Relaxed surfaces of Al5As3S3 (Pna21)

Miller indices refer to the conventional cell with roughly a = 13.4 Å, b = 11.6 Å, c = 6.3 Å. A slab's termination, or an adsorbate's site, needn't be the most stable one. Unless it was free, the lattice is the bulk crystal's, which may come from another functional.

A (010) slab (20 Al, 12 As and 12 S atoms), relaxed in r2SCAN+rVV10:
44
Lattice="6.3695 0 0 0 13.445 0 0 0 23.8666" pbc="T T F"
As 0.805 0.381 6.792
As 3.989 2.96 6.938
S 4.005 9.771 6.983
S 0.586 7.381 7.093
Al 6.271 2.478 7.439
Al 6.023 9.276 7.587
Al 2.962 0.922 7.667
Al 3.312 10.744 8.846
Al 6.319 6.287 8.906
As 0.878 4.033 9.011
Al 3.347 4.016 9.021
S 4.004 6.219 9.024
Al 6.351 13.089 8.997
As 0.855 10.785 9.055
S 4.013 12.933 9.055
S 0.695 0.634 10.845
Al 6.364 2.715 10.917
S 4.036 2.834 10.878
As 0.841 7.295 10.949
Al 3.28 7.311 10.915
As 4.043 9.638 10.925
Al 0.12 9.615 11.073
Al 3.305 3.83 12.794
As 0.859 3.807 12.942
As 4.026 6.15 12.917
Al 3.179 10.73 12.949
Al 0.095 6.134 12.951
S 0.851 10.611 12.989
S 3.88 12.811 13.022
S 0.829 0.512 14.812
As 4.04 2.66 14.811
S 0.819 7.226 14.843
Al 0.162 9.429 14.846
Al 3.166 0.356 14.87
As 4.063 9.412 14.855
Al 0.127 2.701 15.021
Al 3.134 7.157 14.961
Al 6.147 12.523 16.2
Al 2.838 4.169 16.279
Al 3.086 10.967 16.427
S 3.771 6.064 16.774
S 0.82 3.674 16.884
As 0.804 10.485 16.928
As 3.99 13.064 17.075

A (100) slab (20 Al, 12 As and 12 S atoms), relaxed in r2SCAN+rVV10:
44
Lattice="6.3695 0 0 0 11.6113 0 0 0 28.3" pbc="T T F"
S 0.848 2.693 6.704
Al 2.877 2.752 7.542
As 3.98 0.644 7.803
S 3.777 4.666 8.095
Al 6.158 1.529 8.197
As 0.757 8.703 9.776
Al 3.34 0.845 10.14
Al 3.143 4.724 10.209
As 0.868 0.961 10.312
S 0.824 4.751 10.327
Al 2.933 8.771 10.667
Al 0.176 6.802 11.186
As 4.077 6.743 11.279
Al 0.019 10.458 11.331
S 4.035 10.603 11.331
As 4.023 2.805 11.481
Al 0.105 2.932 11.544
S 0.69 10.637 13.427
As 0.865 6.823 13.529
Al 3.303 6.777 13.614
S 0.842 2.889 13.707
Al 3.172 2.736 13.776
Al 6.357 8.876 14.524
S 4.026 8.723 14.593
Al 0.119 4.834 14.686
As 4.05 4.788 14.771
S 3.875 0.974 14.873
Al 3.29 8.68 16.756
As 0.838 8.807 16.819
S 0.85 1.009 16.969
Al 3.204 1.153 16.969
As 0.892 4.868 17.021
Al 3.36 4.809 17.114
Al 6.118 2.84 17.633
S 4.008 6.861 17.973
As 4.053 10.65 17.988
Al 6.328 6.887 18.091
Al 0.155 10.766 18.16
As 3.941 2.908 18.524
Al 2.973 10.082 20.103
S 0.593 6.945 20.205
As 0.795 10.967 20.497
Al 6.062 8.859 20.758
S 4.032 8.918 21.596

A (110) slab (40 Al, 24 As and 24 S atoms), relaxed in r2SCAN+rVV10 with the first 60 atoms held:
88
Lattice="6.3695 0 0 0 17.7649 0 0 0 33.5316" pbc="T T F"
Al 0.086 16.702 11.113
Al 3.241 4.864 11.213
As 4.011 16.778 11.178
As 0.807 4.895 11.26
As 0.804 1.134 11.866
Al 3.25 1.205 11.916
Al 0.056 12.856 11.981
As 3.991 12.898 12.02
As 0.807 15.042 12.724
Al 0.065 8.97 12.828
Al 3.241 15.084 12.762
As 3.989 9.042 12.878
Al 0.056 5.312 13.531
As 3.991 5.28 13.484
As 0.827 11.162 13.566
Al 3.271 11.239 13.631
S 3.98 1.425 14.078
Al 6.309 1.348 14.164
S 0.783 7.355 14.282
Al 3.106 7.355 14.418
Al 3.271 3.444 14.891
S 3.968 15.53 14.894
Al 6.291 15.665 14.913
As 0.827 3.497 14.976
S 0.63 17.617 15.61
S 3.98 11.749 15.748
Al 6.309 11.653 15.811
Al 3.25 13.856 16.28
As 0.804 13.895 16.357
S 3.814 7.76 16.452
S 0.63 10.004 17.08
As 3.989 3.87 17.174
Al 0.065 3.909 17.252
Al 3.124 6.112 17.721
S 0.795 6.016 17.784
S 3.814 0.148 17.922
Al 3.106 2.1 18.619
S 0.783 2.235 18.638
Al 0.086 14.321 18.641
As 4.011 14.267 18.556
Al 6.291 10.41 19.113
S 3.968 10.409 19.249
Al 3.124 16.417 19.368
S 0.795 16.34 19.454
Al 0.086 6.526 19.901
As 4.011 6.602 19.965
As 0.807 12.485 20.048
Al 3.241 12.453 20.001
As 0.804 8.723 20.654
Al 3.25 8.794 20.704
Al 0.056 2.681 20.769
As 3.991 2.723 20.807
As 0.807 4.867 21.512
Al 3.241 4.909 21.55
Al 0.065 16.56 21.616
As 3.989 16.631 21.666
Al 0.056 12.901 22.319
As 3.991 12.869 22.272
As 0.827 0.987 22.354
Al 3.271 1.063 22.419
S 4.014 4.322 6.559
Al 6.035 4.41 7.432
As 0.746 6.556 7.384
Al 2.95 5.764 7.779
S 0.539 2.571 8.234
S 3.724 10.327 9.147
Al 0.146 6.699 9.741
As 4.04 6.648 9.757
S 0.718 12.605 9.854
Al 2.75 11.963 10.177
Al 6.287 2.829 10.338
S 3.964 2.827 10.452
Al 3.103 8.764 10.582
S 0.784 8.708 10.666
Al 6.288 9.001 22.95
S 3.969 9.057 22.865
S 0.78 14.938 23.079
Al 3.103 14.936 23.194
Al 5.935 5.802 23.355
S 3.903 5.16 23.677
As 0.856 11.117 23.775
Al 3.33 11.066 23.791
S 0.539 7.437 24.385
S 3.724 15.194 25.298
Al 6.135 12.001 25.752
As 3.931 11.209 26.148
Al 2.85 13.355 26.1
S 0.83 13.443 26.973
